Relaxed structures: amorphous Ge48S38Te14

A learned potential made each cell by melting and quenching, and DFT then relaxed it at 0 K.

A cell of the glass, with its volume free (Ge48S38Te14), relaxed in r2SCAN+rVV10:
100
Lattice="13.6487 0 0 0 13.6487 0 0 0 13.6487" pbc="T T T"
Ge 0.036 0.637 0.064
S 2.624 5.334 0.12
Ge 8.271 1.81 0.197
Ge 2.215 3.2 0.547
Ge 12.223 2.656 0.809
S 7.928 9.569 0.858
Ge 0.574 5.901 1.078
Ge 1.457 12.503 1.194
Ge 0.918 9.949 1.47
Ge 5.736 9.702 1.592
Te 10.813 12.057 1.717
Te 4.155 2.096 1.959
S 0.472 3.616 1.989
Ge 9.152 5.984 2.184
S 11.296 6.936 2.244
Ge 10.376 3.651 2.304
Te 8.555 1.773 2.809
Ge 4.579 7.786 2.83
Ge 2.594 0.167 2.933
Te 6.424 11.802 3.011
Ge 3.955 4.764 3.098
Ge 12.048 10.011 3.058
S 6.247 4.587 3.348
Ge 12.909 13.56 3.46
S 0.816 6.696 3.714
Te 2.807 9.71 3.657
Ge 4.037 12.054 3.922
Ge 9.388 12.898 3.865
Ge 12.224 6.461 4.196
S 13.611 11.465 4.294
S 1.26 1.193 4.393
Te 11.818 3.751 4.544
S 8.96 6.107 4.947
S 5.746 7.857 4.894
Ge 6.651 5.75 5.201
Te 10.074 9.95 5.25
S 3.219 4.204 5.388
Te 11.247 0.342 5.607
Ge 5.697 0.775 5.622
Ge 2.018 6.167 5.661
S 4.081 12.733 6.019
Ge 11.283 7.747 6.172
S 8.39 2.802 6.302
Ge 9.86 4.481 6.314
Ge 12.242 11.427 6.284
Ge 2.411 2.072 6.405
Ge 3.714 8.016 6.457
S 7.409 13.131 6.771
S 13.272 8.691 6.951
S 0.277 3.214 7.099
Ge 0.322 5.501 7.416
Ge 6.343 4.774 7.528
S 4.963 1.853 7.555
S 2.014 11.022 7.738
Ge 11.49 5.805 7.922
Ge 8.987 1.09 7.952
S 4.552 6.389 7.984
Te 6.012 9.658 8.081
S 8.17 6.26 8.194
S 0.284 0.245 8.41
Ge 6.164 12.246 8.492
Ge 2.286 8.948 8.638
Ge 4.173 0.119 8.875
Ge 3.208 4.544 8.936
Ge 12.46 9.097 9.019
Te 10.743 11.017 9.23
Ge 0.667 2.528 9.331
Te 11.496 3.06 9.303
S 1.229 5.782 9.445
Ge 1.982 12.463 9.516
Ge 11.914 13.637 9.611
Te 7.692 2.619 9.895
S 11.493 7.187 9.865
Ge 4.368 9.039 10.121
S 7.694 12.445 10.162
Ge 7.539 6.491 10.281
S 0.581 9.361 10.381
S 8.258 8.536 10.941
S 4.569 0.793 11.003
S 4.293 4.749 10.96
Ge 5.211 6.785 10.96
Ge 6.759 0.577 11.145
S 5.161 10.586 11.539
Ge 10.598 3.52 11.699
Ge 13.416 7.473 11.661
Te 13.089 12.579 11.817
Ge 8.567 4.874 11.962
Ge 10.665 11.303 12.202
S 1.545 1.907 12.526
S 10.218 1.528 12.727
S 12.408 4.251 12.831
Ge 7.778 7.966 13.026
S 5.787 6.976 13.213
Te 11.849 9.118 13.152
S 7.036 0.07 13.329
S 7.24 3.749 13.427
S 9.497 6.468 13.359
S 2.275 9.073 13.447
Ge 4.063 10.455 13.49
S 3.328 12.578 13.575

A cell of the glass, with its volume free (Ge48S38Te14), relaxed in r2SCAN+rVV10:
100
Lattice="13.7098 0 0 0 13.7098 0 0 0 13.7098" pbc="T T T"
S 12.533 13.504 0.093
S 7.341 13.322 0.427
S 0.799 2.877 0.808
Ge 9.181 7.183 0.764
Te 7.435 9.442 0.817
S 9.72 1.897 0.895
Ge 11.344 11.428 0.909
S 5.322 2.716 1.146
Ge 0.919 10.013 1.105
Ge 1.797 7.637 1.355
Ge 13.191 1.32 1.693
Ge 4.933 9.272 1.667
Ge 5.382 0.422 1.769
Ge 2.454 11.839 1.829
Ge 8.832 0.205 2.099
S 10.932 4.858 2.144
S 0.205 6.372 2.412
S 12.881 10.414 2.423
S 7.142 5.195 2.638
Ge 1.528 4.089 2.667
Ge 11.278 2.687 2.802
Te 3.922 7.159 2.827
S 10.363 12.514 2.803
S 9.935 7.992 2.928
Ge 1.036 13.562 2.999
Ge 6.245 3.202 3.11
Te 4.565 11.278 3.312
Ge 7.689 8.382 3.677
Ge 7.958 1.624 3.916
S 13.484 3.214 4.037
S 2.656 1.036 4.118
Ge 10.273 5.932 4.054
Ge 1.829 9.397 4.282
Ge 7.874 5.998 4.626
Ge 0.49 7.243 4.58
Ge 9.913 2.907 4.881
Te 7.769 10.681 4.974
S 13.522 13.165 4.956
Te 4.66 3.569 5.181
Ge 13.667 10.841 5.41
S 6.996 0.5 5.619
Ge 11.972 6.833 5.616
S 1.767 5.698 5.684
S 11.412 10.631 5.714
Ge 1.573 0.589 6.046
Ge 0.247 4.119 6.016
S 10.587 1.157 6.227
Ge 6.692 4.671 6.353
Te 2.915 9.047 6.71
S 12.135 5.022 6.96
Ge 11.509 8.855 7.047
Ge 8.603 0.83 7.121
S 4.465 12.361 7.148
S 0.958 2.394 7.266
S 5.993 6.525 7.415
Ge 8.122 10.353 7.508
Ge 1.088 10.658 7.593
Ge 2.388 12.808 7.917
S 9.464 8.595 7.981
Te 8.02 3.314 8.295
Ge 8.644 12.586 8.596
S 3.395 4.402 8.722
S 6.364 9.561 8.688
Ge 4.678 1.463 8.86
Te 13.211 9.219 9.06
Ge 5.134 11.371 9.055
Ge 5.217 5.64 9.299
S 11.867 3.042 9.389
Ge 0.217 4.312 9.53
S 2.704 0.459 9.655
Ge 10.781 5.13 9.924
Te 12.685 13.287 9.914
Te 6.591 13.239 10.149
S 4.134 7.394 10.316
S 3.533 10.808 10.465
Ge 10.221 12.67 10.472
Ge 6.737 4.053 10.689
S 12.836 6.128 10.755
Ge 3.179 3.903 10.907
Te 8.215 7.054 10.938
Ge 10.597 8.548 11.136
S 9.551 1.036 11.164
S 4.936 2.457 11.173
S 1.203 3.09 11.319
Ge 11.824 1.909 11.469
Te 9.163 10.755 11.864
Ge 6.021 8.347 12.035
Ge 3.636 6.054 12.106
S 10.327 4.298 12.161
Ge 0.564 12.966 12.183
Te 0.228 10.271 12.316
Ge 4.891 11.187 12.37
Ge 8.198 5.146 12.895
Ge 12.254 5.607 13.03
Ge 7.922 1.742 13.076
S 1.68 6.438 13.125
S 5.449 6.375 13.313
S 11.151 7.827 13.405
S 3.684 9.507 13.523
Te 3.44 13.436 13.646

A cell of the glass, with its volume free (Ge48S38Te14), relaxed in r2SCAN+rVV10:
100
Lattice="13.6898 0 0 0 13.6898 0 0 0 13.6898" pbc="T T T"
S 0.141 8.906 0.021
Ge 2.523 2.892 0.11
S 2.725 6.02 0.073
S 5.881 0.215 0.182
Ge 0.846 12.314 0.267
S 0.185 2.781 0.352
S 7.97 3.026 0.562
Ge 7.45 12.377 0.6
S 10.99 7.242 0.722
Ge 12.279 5.084 0.894
Ge 1.957 10.144 0.858
Ge 9.59 1.562 1.153
Ge 8.67 6.907 1.25
S 5.342 9.097 1.796
S 13.158 12.963 1.931
S 8.949 13.285 2.009
Ge 13.3 1.5 2.114
Ge 6.595 10.832 2.287
Ge 11.536 8.846 2.472
S 3.149 13.167 2.465
Ge 2.501 2.993 2.749
S 9.163 8.638 2.929
Te 11.08 2.444 3.027
S 1.441 9.909 3.093
Te 1.807 5.608 3.204
Ge 5.222 12.652 3.286
Te 5.572 5.103 3.504
Ge 8.631 10.755 3.815
S 0.887 1.896 3.9
Ge 12.759 5.024 3.93
S 9.523 5.097 4.001
Ge 2.348 11.728 4.004
S 12.088 7.313 4.328
S 7.947 1.99 4.356
Ge 4.339 2.971 4.369
Ge 5.928 1.043 4.537
Ge 7.621 4.201 4.76
S 4.38 11.295 4.942
Ge 11.118 12.744 4.878
Ge 9.911 7.083 5.186
S 11.638 10.525 5.346
Ge 1.767 5.47 5.807
Te 7.365 9.455 5.927
Ge 1.462 12.679 6.13
S 9.087 12.892 6.217
S 13.446 4.663 6.274
S 2.151 7.581 6.368
Ge 3.571 3.836 6.524
Ge 5.738 0.082 6.835
Te 12.93 0.248 6.789
S 10.294 2.617 6.992
S 7.641 4.587 6.954
Ge 3.253 0.318 7.351
Ge 10.728 6.286 7.531
S 1.249 10.891 7.47
Ge 6.247 11.367 7.46
S 2.31 2.349 7.602
Ge 11.538 10.248 7.57
Ge 9.099 0.85 7.688
Ge 5.559 4.705 7.834
S 5.259 6.901 7.833
Ge 9.067 9.798 7.982
Ge 3.006 6.53 8.22
Te 12.625 7.966 8.249
S 4.442 10.177 8.24
S 6.973 1.247 8.353
Ge 13.168 11.932 8.633
Ge 10.727 4.004 8.756
Te 8.669 7.379 8.968
S 7.675 11.139 9.202
Ge 0.823 5.027 9.544
S 3.097 13.463 9.536
Te 10.458 13.568 9.683
Ge 2.863 11.131 9.77
Ge 5.562 9.031 10.144
Ge 6.303 4.128 10.223
Te 12.739 2.975 10.254
Te 2.832 8.093 10.473
Ge 0.609 0.022 10.699
S 2.551 4.008 10.782
Te 8.935 4.108 10.79
S 10.988 9.716 11.235
S 5.455 2.317 11.339
S 13.517 6.571 11.332
Ge 10.124 7.446 11.33
Ge 13.397 9.736 11.312
Ge 3.491 5.837 11.646
S 5.722 5.795 11.708
Ge 9.134 0.475 11.792
Te 4.904 11.085 11.855
Ge 11.732 5.012 11.955
S 13.126 12.032 12.174
S 8.551 11.984 12.354
Ge 7.09 1.67 12.675
Te 2.496 0.222 12.78
Te 8.026 8.536 12.782
S 10.837 1.22 13.026
Ge 10.13 10.243 13.373
Ge 0.471 6.528 13.525
Ge 4.077 9.078 13.498

A cell of the glass, with its volume free (Ge48S38Te14), relaxed in r2SCAN+rVV10:
100
Lattice="13.711 0 0 0 13.711 0 0 0 13.711" pbc="T T T"
Te 9.749 10.67 0.106
Ge 11.84 12.218 0.135
S 5.227 6.087 0.239
S 4.354 0.748 0.305
Ge 0.037 10.73 0.303
Ge 2.396 11.503 0.308
Ge 0.216 3.902 0.585
Ge 7.334 7.142 0.71
Ge 0.04 7.249 0.788
Te 8.348 0.682 1.063
Ge 5.996 12.802 1.178
Te 10.89 7.241 1.295
Ge 10.539 4.655 1.445
S 12.157 3.147 1.751
S 1.781 4.672 1.925
S 12.096 13.377 2.07
Ge 3.078 0.771 2.247
S 5.95 3.326 2.247
Ge 7.167 5.244 2.419
S 13.268 9.889 2.374
S 2.216 12.336 2.426
Ge 3.885 8.648 2.477
Te 6.181 9.986 2.675
Ge 7.433 1.943 3.377
Ge 12.258 11.59 3.41
Ge 2.633 3.101 3.478
Ge 4.045 6.336 3.578
Te 9.406 4.6 3.81
Ge 9.763 7.561 3.821
Te 5.095 0.296 4.117
S 6.28 6.468 4.065
S 0.715 1.969 4.298
Te 9.805 11.025 4.319
Ge 2.67 9.886 4.373
Ge 4.749 11.315 4.438
S 11.935 7.629 4.574
Te 10.779 1.315 5.049
Ge 1.408 6.656 5.439
S 3.565 7.939 5.389
S 13.294 11.869 5.376
S 5.899 10.839 6.35
Ge 9.654 13.001 6.285
Ge 7.105 0.099 6.447
Ge 0.845 2.591 6.404
Ge 11.835 8.484 6.632
Ge 1.385 10.396 6.593
S 7.375 2.431 6.701
Te 12.914 4.616 6.695
Ge 11.38 11.051 6.681
Ge 9.756 2.858 6.892
S 2.935 3.202 6.878
S 3.025 12.994 6.946
Ge 8.898 5.238 7.086
S 0.357 8.186 7.099
Ge 2.794 5.446 7.263
Te 5.464 5.598 7.332
S 0.041 0.883 7.657
S 8.743 10.494 7.945
Ge 4.825 12.029 7.916
Ge 10.417 6.987 8.116
Ge 3.364 9.118 8.319
S 6.272 13.549 8.589
S 10.437 1.724 8.739
Ge 5.725 7.9 8.697
Ge 1.768 13.675 8.711
Ge 6.255 3.274 8.768
Ge 8.314 8.41 8.79
Ge 13.352 5.25 9.241
S 8.202 4.616 9.337
Ge 1.968 6.058 9.543
Ge 12.335 12.451 9.602
S 4.153 10.859 9.653
Te 3.342 1.588 10.024
S 11.605 6.503 9.99
S 0.895 12.039 9.958
S 2.136 8.209 10.073
Ge 9.348 11.089 10.105
S 13.361 3.207 10.182
S 11.55 10.269 10.192
Ge 9.337 2.841 10.307
S 5.4 7.467 10.929
S 8.379 9.16 10.931
S 7.719 1.539 11.097
Ge 1.599 3.086 11.234
S 2.741 5.001 11.401
Te 11.627 0.212 11.926
S 10.628 3.608 11.901
Ge 6.057 5.366 11.885
Ge 8.91 13.015 12.025
Ge 10.994 8.77 12.079
Te 6.029 11.753 12.312
Ge 3.551 12.997 12.266
S 8.332 6.143 12.498
S 13.416 8.909 12.719
Ge 5.885 9.01 12.844
S 13.296 5.556 12.948
S 1.089 2.128 13.191
Ge 6.891 2.519 13.279
Ge 8.94 4.08 13.339
Te 3.194 8.944 13.649

A cell of the glass, with its volume free (Ge48S38Te14), relaxed in r2SCAN+rVV10:
100
Lattice="13.6444 0 0 0 13.6444 0 0 0 13.6444" pbc="T T T"
S 4.476 13.599 0.042
Te 6.158 9.806 0.269
Ge 2.177 13.092 0.419
Te 3.112 3.017 0.665
Te 10.25 1.664 0.93
Te 9.623 5.988 1.244
Ge 13.33 9.276 1.335
Ge 9.419 9.406 1.409
Ge 5.637 3.224 1.47
Ge 6.958 12.236 1.58
S 9.289 11.87 1.685
Ge 3.043 5.684 1.757
S 13.585 6.975 1.816
S 12.731 12.361 1.822
Ge 12.758 1.006 2.125
S 2.975 11.78 2.483
Ge 6.62 1.118 2.621
Te 5.6 5.509 2.737
S 11.475 9.386 2.78
Ge 5.959 8.995 2.881
Ge 11.683 6.48 3.01
Ge 1.381 10.27 3.109
S 12.478 4.213 3.227
Ge 10.227 3.381 3.655
Te 3.365 8.466 3.73
Ge 11.78 11.636 3.802
S 6.404 11.155 3.859
S 4.728 0.723 4.039
Te 8.504 7.841 4.377
S 7.758 1.998 4.527
Te 2.002 2.498 4.608
Ge 4.211 12.034 4.551
Te 11.546 1.21 4.738
S 0.403 11.264 4.913
S 1.022 6.233 5.028
Ge 9.119 13.549 4.952
Ge 0.123 4.187 5.084
Ge 10.804 6.919 5.605
S 9.817 4.682 5.678
Ge 6.733 6.072 5.694
Ge 5.941 1.479 5.981
Ge 4.368 7.419 6.037
Ge 7.134 9.724 5.957
S 5.299 3.666 6.232
Ge 0.095 9.222 6.302
S 9.197 10.577 6.49
Ge 3.108 3.583 6.742
Ge 2.442 5.986 6.754
S 9.109 0.465 7.232
Ge 10.858 3.137 7.231
S 13.058 3.989 7.183
S 4.155 9.214 7.487
S 6.17 11.829 7.542
Te 0.723 13.634 7.649
S 12.274 10.433 7.818
Ge 8.344 12.134 7.833
S 7.245 7.128 7.869
Ge 9.564 6.783 7.968
Ge 1.959 10.142 7.963
Ge 5.013 0.174 8.112
S 12.686 7.018 8.312
S 3.083 2.597 8.711
Ge 1.171 6.584 8.848
Ge 12.208 12.672 8.931
Ge 0.74 2.22 9.304
S 4.366 6.177 9.313
S 9.808 8.627 9.427
Te 9.76 4.618 9.477
Ge 12.18 8.894 9.516
S 6.522 1.156 9.639
Ge 6.828 5.572 9.683
S 1.701 8.564 9.83
Ge 4.19 8.523 9.85
Ge 1.921 12.48 9.948
S 8.823 11.835 10.003
Te 11.222 1.479 10.584
S 1.27 5.081 10.561
S 5.271 11.613 10.639
Ge 7.072 12.979 10.78
S 13.346 11.894 10.879
Ge 3.484 5.053 11.142
S 7.081 7.494 11.231
S 1.6 1.038 11.278
Ge 9.337 7.664 11.467
Ge 4.268 2.665 11.782
S 12.384 6.642 11.984
Ge 12.567 9.127 12.144
Ge 13.219 0.26 12.219
Ge 10.418 5.532 12.368
Ge 11.323 3.151 12.63
S 10.212 9.53 12.644
Te 6.726 3.785 12.713
S 2.387 11.081 12.744
Ge 4.543 11.577 12.752
S 7.65 13.542 12.858
Te 3.777 6.979 13.005
Ge 0.523 5.686 13.207
Ge 9.956 12.888 13.175
S 13.382 3.517 13.458
Ge 6.459 6.493 13.541

A cell of the glass, with its volume free (Ge48S38Te14), relaxed in r2SCAN+rVV10:
100
Lattice="13.7677 0 0 0 13.7677 0 0 0 13.7677" pbc="T T T"
S 4.73 5.743 0.158
Ge 2.898 7.163 0.186
Te 7.167 3.223 0.328
S 13.677 2.017 0.435
S 0.916 9.664 0.434
Ge 3.476 11.743 0.353
Ge 13.207 6.014 0.608
Ge 12.653 8.527 0.6
Ge 6.809 11.844 1.047
Ge 5.462 1.463 1.156
Ge 10.468 9.884 1.245
S 1.492 5.287 1.252
S 3.342 2.349 1.468
S 6.014 9.774 1.477
Te 10.297 0.777 1.582
Ge 13.668 0.236 2
Te 11.327 4.717 1.979
S 9.518 8.056 2.407
Ge 8.665 2.715 2.547
S 3.629 12.708 2.528
Ge 2.2 0.748 2.823
S 7.37 12.595 3.049
Ge 6.786 1.016 3.201
Ge 2.745 10.572 3.362
Ge 6.649 9.381 3.633
Te 10.801 11.329 3.708
Te 5.705 6.903 3.942
Ge 9.099 9.36 4.142
Ge 12.83 4.157 4.265
Te 12.908 1.466 4.383
S 8.941 5.7 4.399
S 2.239 7.728 4.499
Te 12.281 7.481 4.641
S 1.535 11.83 4.959
Te 4.841 10.508 5.109
Te 5.013 1.14 5.178
Te 2.652 3.937 5.185
Ge 1.852 1.229 5.324
Ge 7.071 4.801 5.323
Ge 12.666 10.087 5.349
Ge 10.538 4.515 5.509
Ge 4.092 7.912 5.949
Ge 0.704 7.179 6.017
S 9.323 2.632 6.068
S 7.698 12.227 6.204
Ge 9.387 8.714 6.593
Ge 6.02 13.466 7.045
Ge 2.028 11.372 7.095
Ge 1.267 4.988 7.202
Ge 9.981 6.289 7.231
S 11.116 10.044 7.216
Ge 4.239 3.587 7.459
S 12.865 2.266 7.72
Ge 7.967 10.562 7.766
S 10.47 13.579 7.786
S 0.61 12.805 7.944
Te 1.141 8.945 7.983
Ge 4.394 11.87 8.04
Ge 8.548 2.949 8.141
Te 7.645 5.432 8.172
S 3.195 5.664 8.322
S 2.618 2.106 8.512
S 5.812 10.08 8.529
Ge 6.906 1.209 8.827
Te 11.988 6.514 8.985
Ge 11.398 1.355 9.107
Ge 0.581 3.379 9.121
Ge 9.265 12.221 9.121
Ge 12.399 9.417 9.329
S 10.008 2.949 9.85
S 5.725 2.501 10.208
Ge 1.166 13.181 10.186
S 7.824 13.508 10.292
Ge 3.772 8.209 10.382
Te 3.938 12.672 10.436
S 5.311 6.296 10.464
S 8.087 8.674 10.51
Ge 3.554 1.734 10.682
S 10.553 11.266 10.652
Ge 3.302 5.034 10.754
S 0.566 10.946 10.791
S 12.424 0.703 10.983
Ge 6.637 10.396 11.059
Ge 11.372 6.424 11.552
S 2.113 6.926 11.581
Ge 10.921 13.072 11.981
S 9.355 5.751 12.057
S 11.832 8.512 12.174
S 12.989 5.065 12.3
S 4.905 9.046 12.344
Ge 6.026 7 12.581
Ge 8.49 7.879 12.695
Ge 0.368 11.416 12.935
Ge 8.805 0.225 13.045
S 1.765 13.116 13.343
S 8.481 11.602 13.424
Ge 1.791 3.348 13.528
S 12.129 12.1 13.626
S 5.426 13.25 13.591
Ge 11.455 2.778 13.763
